Relaxed surfaces of CuHgInTe3 (Cm)

Miller indices refer to the conventional cell with roughly a = 15.0 Å, b = 4.5 Å, c = 6.4 Å, beta = 115.3°. A slab's termination, or an adsorbate's site, needn't be the most stable one. Unless it was free, the lattice is the bulk crystal's, which may come from another functional.

A (010) slab with N added as an adsorbate (4 Cu, 4 Hg, 4 In, 1 N and 12 Te atoms), relaxed in RPBE with the first 12 atoms held:
25
Lattice="6.5182 0 0 0.0129 13.8117 0 0 0 21.2348" pbc="T T F"
Te 4.878 2.081 5.712
Te 4.688 6.915 5.73
Te 4.988 11.663 5.68
Hg 6.128 4.529 6.445
In 6.086 9.207 6.517
Cu 6.14 13.797 6.551
In 3.25 2.233 8.043
Cu 3.408 6.931 8.021
Hg 3.357 11.714 8.06
Te 1.845 4.764 8.218
Te 1.784 9.07 8.298
Te 1.431 0.03 8.37
Te 5.117 2.18 10.382
Te 4.704 6.925 10.352
Te 5.101 11.701 10.491
In 6.477 9.158 10.647
Cu 0.154 0.027 10.69
Hg 0.245 4.803 10.867
Cu 2.93 7.271 12.139
Hg 2.883 11.517 12.235
In 3.157 2.132 12.431
Te 1.409 0.032 12.985
Te 1.511 9.169 13.05
Te 1.761 5.206 13.285
N 3.157 3.855 13.597

A (010) slab (4 Cu, 4 Hg, 4 In and 12 Te atoms), relaxed in RPBE with the first 12 atoms held:
24
Lattice="6.5182 0 0 0.0129 13.8117 0 0 0 21.2348" pbc="T T F"
Te 4.878 2.081 5.712
Te 4.688 6.915 5.73
Te 4.988 11.663 5.68
Hg 6.128 4.529 6.445
In 6.086 9.207 6.517
Cu 6.14 13.797 6.551
In 3.25 2.233 8.043
Cu 3.408 6.931 8.021
Hg 3.357 11.714 8.06
Te 1.845 4.764 8.218
Te 1.784 9.07 8.298
Te 1.431 0.03 8.37
Te 5.036 2.169 10.433
Te 4.694 6.934 10.366
Te 5.113 11.662 10.514
Cu 0.134 0.032 10.711
Hg 0.096 4.818 10.677
In 6.522 9.131 10.69
In 2.822 2.292 12.215
Cu 2.868 6.888 12.187
Hg 2.881 11.432 12.287
Te 1.421 0.004 13.002
Te 1.628 8.986 13.026
Te 1.721 4.746 13.054

A (010) slab with O added as an adsorbate (4 Cu, 4 Hg, 4 In, 1 O and 12 Te atoms), relaxed in RPBE with the first 12 atoms held:
25
Lattice="6.5182 0 0 0.0129 13.8117 0 0 0 21.2348" pbc="T T F"
Te 4.878 2.081 5.712
Te 4.688 6.915 5.73
Te 4.988 11.663 5.68
Hg 6.128 4.529 6.445
In 6.086 9.207 6.517
Cu 6.14 13.797 6.551
In 3.25 2.233 8.043
Cu 3.408 6.931 8.021
Hg 3.357 11.714 8.06
Te 1.845 4.764 8.218
Te 1.784 9.07 8.298
Te 1.431 0.03 8.37
Te 5.17 2.223 10.316
Te 4.65 6.998 10.41
Te 5.096 11.735 10.491
Cu 0.147 0.048 10.679
In 6.476 9.194 10.66
Hg 0.268 5.044 10.847
In 3.18 1.975 12.233
Cu 2.81 7.147 12.225
Hg 2.881 11.525 12.24
Te 1.369 0.068 13.002
Te 1.524 9.204 13.039
O 3.253 3.819 13.144
Te 1.753 5.103 13.283

A (010) slab with O added as an adsorbate (4 Cu, 4 Hg, 4 In, 1 O and 12 Te atoms), relaxed in RPBE with the first 12 atoms held:
25
Lattice="6.5182 0 0 0.0129 13.8117 0 0 0 21.2348" pbc="T T F"
Te 4.878 2.081 5.712
Te 4.688 6.915 5.73
Te 4.988 11.663 5.68
Hg 6.128 4.529 6.445
In 6.086 9.207 6.517
Cu 6.14 13.797 6.551
In 3.25 2.233 8.043
Cu 3.408 6.931 8.021
Hg 3.357 11.714 8.06
Te 1.845 4.764 8.218
Te 1.784 9.07 8.298
Te 1.431 0.03 8.37
Te 4.705 6.979 10.347
Te 4.974 2.126 10.469
Te 5.101 11.652 10.481
Cu 0.134 0.027 10.714
In 0.022 9.142 10.67
Hg 0.155 4.906 10.77
In 2.659 1.939 12.073
Hg 2.914 11.339 12.234
Cu 3.102 7.14 12.33
Te 1.569 8.999 13.05
Te 1.312 13.57 13.061
Te 1.542 4.306 13.269
O 3.091 5.429 13.292

A (010) slab with CO added as an adsorbate (1 C, 4 Cu, 4 Hg, 4 In, 1 O and 12 Te atoms), relaxed in RPBE with the first 12 atoms held:
26
Lattice="6.5182 0 0 0.0129 13.8117 0 0 0 21.2348" pbc="T T F"
Te 4.878 2.081 5.712
Te 4.688 6.915 5.73
Te 4.988 11.663 5.68
Hg 6.128 4.529 6.445
In 6.086 9.207 6.517
Cu 6.14 13.797 6.551
In 3.25 2.233 8.043
Cu 3.408 6.931 8.021
Hg 3.357 11.714 8.06
Te 1.845 4.764 8.218
Te 1.784 9.07 8.298
Te 1.431 0.03 8.37
Te 5.036 2.176 10.428
Te 4.656 6.943 10.404
Te 5.118 11.653 10.512
Cu 0.124 0.029 10.707
Hg 0.108 4.873 10.66
In 0.012 9.11 10.678
In 2.819 2.3 12.193
Hg 2.88 11.455 12.278
Cu 3.319 6.918 12.725
Te 1.418 0.016 12.993
Te 1.722 4.749 13.02
Te 1.643 8.999 12.999
C 4.403 6.904 14.247
O 4.988 6.875 15.237

A (112) slab (5 Cu, 5 Hg, 5 In and 15 Te atoms), relaxed in r2SCAN+rVV10 with the first 6 atoms held:
30
Lattice="7.7364 0 0 0.0198 10.927 0 0 0 23.6155" pbc="T T F"
Te 4.017 8.358 11.636
In 6.464 3.708 11.724
Te 6.291 0.871 11.799
Hg 1.427 7.325 11.83
Cu 3.885 10.907 11.855
Te 1.405 4.496 11.979
Te 6.617 1.066 7.14
Te 1.23 4.422 7.117
Te 4.108 7.978 7.174
In 1.67 7 7.927
Hg 4.332 10.631 7.876
Cu 6.815 3.439 7.968
Te 5.258 4.746 9.439
In 0.031 0.117 9.474
Hg 2.616 3.756 9.485
Cu 5.051 7.325 9.496
Te 7.527 8.194 9.596
Te 2.686 0.906 9.772
Te 2.604 1.138 13.806
Te 4.964 4.454 14.003
In 5.177 7.276 13.95
Hg 0.047 0.021 14.185
Cu 2.465 3.709 14.21
Te 0.111 8.119 14.202
In 4.206 10.715 15.571
Hg 7.032 3.613 15.719
Cu 1.737 6.882 15.658
Te 3.867 8.07 16.318
Te 6.498 0.91 16.549
Te 1.687 4.545 16.481

A (51-1) slab (5 Cu, 5 Hg, 5 In and 15 Te atoms), relaxed in r2SCAN+rVV10 with the first 12 atoms held:
30
Lattice="7.7362 0 0 -1.2642 9.8968 0 0 0 26.5365" pbc="T T F"
Cu 3.867 4.532 11.165
Te 0.037 7.96 11.504
In 5.048 8.626 11.969
Te 2.627 2.484 12.101
Hg -0.086 3.042 12.697
Te 3.618 6.415 12.885
Cu 1.301 7.213 13.631
Te 6.472 0.744 13.969
In 3.746 1.41 14.435
Te 0.061 5.165 14.567
Hg 5.084 5.723 15.162
Te 1.052 9.096 15.351
Te 6.698 7.661 7.354
Te 0.857 0.502 7.79
Hg 4.162 7.303 8.578
Te 2.697 5.035 8.848
Cu 6.819 1.528 9.204
In 0.143 6.005 9.474
Te 3.723 9.783 9.773
Hg 2.107 0.475 10.268
Te 6.283 3.77 10.291
Cu 7.707 0.021 16.123
Te 3.796 3.455 16.339
In 1.045 4.023 16.985
Te 5.3 7.809 17.125
Hg 2.556 7.744 17.254
Cu 5.699 3.011 17.848
Te 0.021 1.699 18.046
In 5.974 5.453 18.835
Te 1.24 6.001 18.947
